Relaxed structures from a DFT study of WCp adsorbed on W(110)

They can include metastable forms and reference structures, such as a clean host or a free molecule. Learned potentials proposed many of the starting structures, and made any amorphous part.

A slab (C5H5W65), relaxed in rev-vdW-DF2 with the first 32 atoms held:
75
Lattice="10.9878 0 0 -3.6626 10.3594 0 0 0 25" pbc="T T F"
W 0 0 6
W 2.747 0 6
W 5.494 0 6
W 8.241 0 6
W -0.916 2.59 6
W 1.831 2.59 6
W 4.578 2.59 6
W 7.325 2.59 6
W -1.831 5.18 6
W 0.916 5.18 6
W 3.663 5.18 6
W 6.41 5.18 6
W -2.747 7.769 6
W 0 7.769 6
W 2.747 7.769 6
W 5.494 7.769 6
W 0.916 1.295 8.243
W 3.663 1.295 8.243
W 6.41 1.295 8.243
W 9.156 1.295 8.243
W 0 3.885 8.243
W 2.747 3.885 8.243
W 5.494 3.885 8.243
W 8.241 3.885 8.243
W -0.916 6.475 8.243
W 1.831 6.475 8.243
W 4.578 6.475 8.243
W 7.325 6.475 8.243
W -1.831 9.064 8.243
W 0.916 9.064 8.243
W 3.663 9.064 8.243
W 6.41 9.064 8.243
W 2.734 0.009 10.495
W 5.483 0.004 10.492
W -0.916 2.59 10.477
W 1.835 2.594 10.49
W 4.578 2.59 10.489
W 7.321 2.585 10.489
W -1.828 5.185 10.49
W 0.931 5.2 10.461
W 3.673 5.176 10.492
W 6.423 5.17 10.496
W -2.747 7.769 10.489
W -0.007 7.778 10.492
W 2.747 7.77 10.494
W 5.501 7.761 10.492
W 4.564 10.339 10.461
W 7.322 10.354 10.489
W 9.114 1.234 12.643
W 0.047 3.951 12.642
W 1.834 6.478 12.637
W 3.66 9.061 12.637
W 3.645 1.294 12.665
W 6.374 1.3 12.659
W 2.784 3.879 12.662
W 5.512 3.885 12.665
W -0.934 6.507 12.662
W 4.582 6.471 12.661
W 7.33 6.458 12.665
W 6.426 9.033 12.659
W -1.837 9.082 12.665
W 0.911 9.067 12.661
W 0.879 1.323 12.762
W 8.28 3.859 12.767
W 10.064 2.605 14.545
H 8.065 1.276 16.489
H 10.574 0.289 16.584
C 10.302 1.341 16.616
C 8.978 1.863 16.555
C 9.061 3.289 16.575
C -0.541 3.64 16.645
H 8.223 3.98 16.564
C 0.219 2.433 16.67
H 1.304 2.362 16.695
H -0.138 4.649 16.672

A slab (C5H5W65), relaxed in rev-vdW-DF2 with the first 32 atoms held:
75
Lattice="10.9878 0 0 -3.6626 10.3594 0 0 0 25" pbc="T T F"
W 0 0 6
W 2.747 0 6
W 5.494 0 6
W 8.241 0 6
W -0.916 2.59 6
W 1.831 2.59 6
W 4.578 2.59 6
W 7.325 2.59 6
W -1.831 5.18 6
W 0.916 5.18 6
W 3.663 5.18 6
W 6.41 5.18 6
W -2.747 7.769 6
W 0 7.769 6
W 2.747 7.769 6
W 5.494 7.769 6
W 0.916 1.295 8.243
W 3.663 1.295 8.243
W 6.41 1.295 8.243
W 9.156 1.295 8.243
W 0 3.885 8.243
W 2.747 3.885 8.243
W 5.494 3.885 8.243
W 8.241 3.885 8.243
W -0.916 6.475 8.243
W 1.831 6.475 8.243
W 4.578 6.475 8.243
W 7.325 6.475 8.243
W -1.831 9.064 8.243
W 0.916 9.064 8.243
W 3.663 9.064 8.243
W 6.41 9.064 8.243
W 2.734 0.011 10.496
W 5.484 0.004 10.492
W -0.916 2.59 10.477
W 1.836 2.595 10.491
W 4.579 2.591 10.489
W 7.322 2.586 10.488
W -1.828 5.186 10.491
W 0.931 5.201 10.462
W 3.674 5.177 10.492
W 6.424 5.171 10.496
W -2.746 7.77 10.489
W -0.006 7.779 10.492
W 2.748 7.771 10.493
W 5.501 7.761 10.492
W 4.564 10.339 10.459
W 7.323 10.355 10.489
W 9.118 1.239 12.644
W 0.051 3.956 12.641
W 1.835 6.48 12.637
W 3.661 9.062 12.636
W 3.647 1.295 12.665
W 6.377 1.301 12.657
W 2.786 3.879 12.664
W 5.514 3.886 12.665
W -0.934 6.509 12.664
W 4.584 6.472 12.661
W 7.33 6.46 12.665
W 6.426 9.035 12.657
W -1.836 9.084 12.665
W 0.912 9.069 12.661
W 0.881 1.326 12.763
W 8.282 3.862 12.766
W -0.915 2.61 14.547
H 7.894 1.361 16.389
H 10.302 0.151 16.48
C 8.853 1.86 16.502
C 10.123 1.221 16.557
C 9.058 3.269 16.586
H 8.283 4.03 16.588
H 1.206 2.056 16.722
C 0.133 2.225 16.674
C -0.52 3.497 16.694
H -0.032 4.464 16.78

A slab (C5H5W65), relaxed in rev-vdW-DF2 with the first 32 atoms held:
75
Lattice="10.9878 0 0 -3.6626 10.3594 0 0 0 25" pbc="T T F"
W 0 0 6
W 2.747 0 6
W 5.494 0 6
W 8.241 0 6
W -0.916 2.59 6
W 1.831 2.59 6
W 4.578 2.59 6
W 7.325 2.59 6
W -1.831 5.18 6
W 0.916 5.18 6
W 3.663 5.18 6
W 6.41 5.18 6
W -2.747 7.769 6
W 0 7.769 6
W 2.747 7.769 6
W 5.494 7.769 6
W 0.916 1.295 8.243
W 3.663 1.295 8.243
W 6.41 1.295 8.243
W 9.156 1.295 8.243
W 0 3.885 8.243
W 2.747 3.885 8.243
W 5.494 3.885 8.243
W 8.241 3.885 8.243
W -0.916 6.475 8.243
W 1.831 6.475 8.243
W 4.578 6.475 8.243
W 7.325 6.475 8.243
W -1.831 9.064 8.243
W 0.916 9.064 8.243
W 3.663 9.064 8.243
W 6.41 9.064 8.243
W 2.736 0.003 10.492
W 10.975 0.009 10.496
W -0.912 2.594 10.491
W 1.831 2.59 10.489
W 4.574 2.585 10.489
W 7.324 2.589 10.477
W -1.817 5.2 10.462
W 0.926 5.176 10.492
W 3.676 5.17 10.496
W 6.412 5.185 10.49
W 0 7.77 10.493
W 2.754 7.76 10.492
W 5.494 7.769 10.489
W 8.234 7.778 10.492
W 1.816 10.338 10.46
W 4.575 10.354 10.489
W 6.369 1.236 12.644
W 8.29 3.953 12.642
W -0.913 6.478 12.638
W 0.913 9.061 12.636
W 0.898 1.294 12.665
W 3.628 1.3 12.657
W 0.038 3.878 12.664
W 2.765 3.885 12.665
W 1.835 6.471 12.661
W 4.582 6.458 12.665
W 7.306 6.507 12.664
W 3.678 9.033 12.658
W -1.836 9.067 12.661
W 6.404 9.082 12.665
W 9.12 1.323 12.762
W 5.533 3.859 12.767
W 7.317 2.607 14.546
H 5.329 1.136 16.395
H 7.875 0.25 16.526
C 6.214 1.757 16.5
C 7.557 1.288 16.581
C 6.236 3.185 16.567
H 5.371 3.841 16.556
C 8.413 2.415 16.697
H 9.498 2.386 16.747
C 7.604 3.59 16.688
H 7.964 4.613 16.753

A slab (C5H5W65), relaxed in rev-vdW-DF2 with the first 32 atoms held:
75
Lattice="10.9878 0 0 -3.6626 10.3594 0 0 0 25" pbc="T T F"
W 0 0 6
W 2.747 0 6
W 5.494 0 6
W 8.241 0 6
W -0.916 2.59 6
W 1.831 2.59 6
W 4.578 2.59 6
W 7.325 2.59 6
W -1.831 5.18 6
W 0.916 5.18 6
W 3.663 5.18 6
W 6.41 5.18 6
W -2.747 7.769 6
W 0 7.769 6
W 2.747 7.769 6
W 5.494 7.769 6
W 0.916 1.295 8.243
W 3.663 1.295 8.243
W 6.41 1.295 8.243
W 9.156 1.295 8.243
W 0 3.885 8.243
W 2.747 3.885 8.243
W 5.494 3.885 8.243
W 8.241 3.885 8.243
W -0.916 6.475 8.243
W 1.831 6.475 8.243
W 4.578 6.475 8.243
W 7.325 6.475 8.243
W -1.831 9.064 8.243
W 0.916 9.064 8.243
W 3.663 9.064 8.243
W 6.41 9.064 8.243
W 0.003 0.005 10.49
W 2.762 0.021 10.461
W -0.915 2.59 10.489
W 1.825 2.599 10.492
W 4.578 2.59 10.494
W 7.332 2.581 10.492
W 0.902 5.189 10.496
W 3.652 5.183 10.492
W 6.395 5.159 10.461
W 9.154 5.174 10.489
W -2.747 7.769 10.477
W 0.004 7.774 10.49
W 2.747 7.77 10.489
W 5.49 7.765 10.489
W 1.842 10.356 10.492
W 4.592 10.35 10.496
W 3.665 1.299 12.637
W 5.491 3.881 12.637
W 7.281 6.413 12.643
W -1.785 9.13 12.642
W 0.898 1.328 12.662
W 6.414 1.292 12.661
W 9.162 1.278 12.665
W -0.005 3.901 12.665
W 2.743 3.888 12.661
W 8.258 3.853 12.66
W 1.815 6.474 12.665
W 4.543 6.48 12.66
W 0.953 9.059 12.662
W 3.681 9.065 12.665
W -0.952 6.502 12.767
W 6.448 9.039 12.762
W -2.726 7.763 14.545
H 7.734 5.466 16.534
H -0.763 6.529 16.538
C 7.978 6.524 16.581
C -1.696 7.084 16.562
H 5.957 7.493 16.639
C 7.04 7.593 16.646
C -1.833 8.508 16.613
H -1.021 9.229 16.612
C 7.762 8.815 16.666
H 7.329 9.812 16.686

A slab (C5H5W65), relaxed in rev-vdW-DF2 with the first 32 atoms held:
75
Lattice="10.9878 0 0 -3.6626 10.3594 0 0 0 25" pbc="T T F"
W 0 0 6
W 2.747 0 6
W 5.494 0 6
W 8.241 0 6
W -0.916 2.59 6
W 1.831 2.59 6
W 4.578 2.59 6
W 7.325 2.59 6
W -1.831 5.18 6
W 0.916 5.18 6
W 3.663 5.18 6
W 6.41 5.18 6
W -2.747 7.769 6
W 0 7.769 6
W 2.747 7.769 6
W 5.494 7.769 6
W 0.916 1.295 8.243
W 3.663 1.295 8.243
W 6.41 1.295 8.243
W 9.156 1.295 8.243
W 0 3.885 8.243
W 2.747 3.885 8.243
W 5.494 3.885 8.243
W 8.241 3.885 8.243
W -0.916 6.475 8.243
W 1.831 6.475 8.243
W 4.578 6.475 8.243
W 7.325 6.475 8.243
W -1.831 9.064 8.243
W 0.916 9.064 8.243
W 3.663 9.064 8.243
W 6.41 9.064 8.243
W 2.738 0.005 10.489
W 1.836 2.597 10.481
W 4.592 2.581 10.498
W 7.324 2.585 10.511
W 10.062 2.602 10.48
W -1.82 5.181 10.492
W 0.933 5.197 10.466
W 3.672 5.176 10.486
W 6.428 5.168 10.495
W -2.746 7.769 10.489
W -0.008 7.774 10.498
W 2.748 7.766 10.495
W 5.499 7.76 10.484
W 4.549 10.338 10.46
W 1.822 10.352 10.48
W 7.317 10.354 10.486
W 3.633 1.283 12.64
W 1.835 6.47 12.64
W 7.339 6.479 12.649
W 0.914 9.066 12.647
W 3.666 9.059 12.632
W 9.16 1.246 12.655
W 0.914 1.316 12.723
W 0.023 3.92 12.666
W 2.774 3.867 12.661
W 5.481 3.925 12.671
W -0.926 6.491 12.663
W 4.589 6.473 12.655
W 6.424 9.039 12.66
W -1.832 9.083 12.67
W 6.407 1.258 12.774
W 8.259 3.878 12.831
W 9.984 2.586 14.527
C 6.605 3.168 14.561
H 5.741 3.873 14.794
C 6.398 1.767 15.025
H 5.394 1.359 15.186
C 7.915 3.62 15.181
H 8 4.65 15.538
C 7.452 1.429 15.905
C 8.346 2.508 16.062
H 7.518 0.485 16.448
H 8.968 2.642 16.958
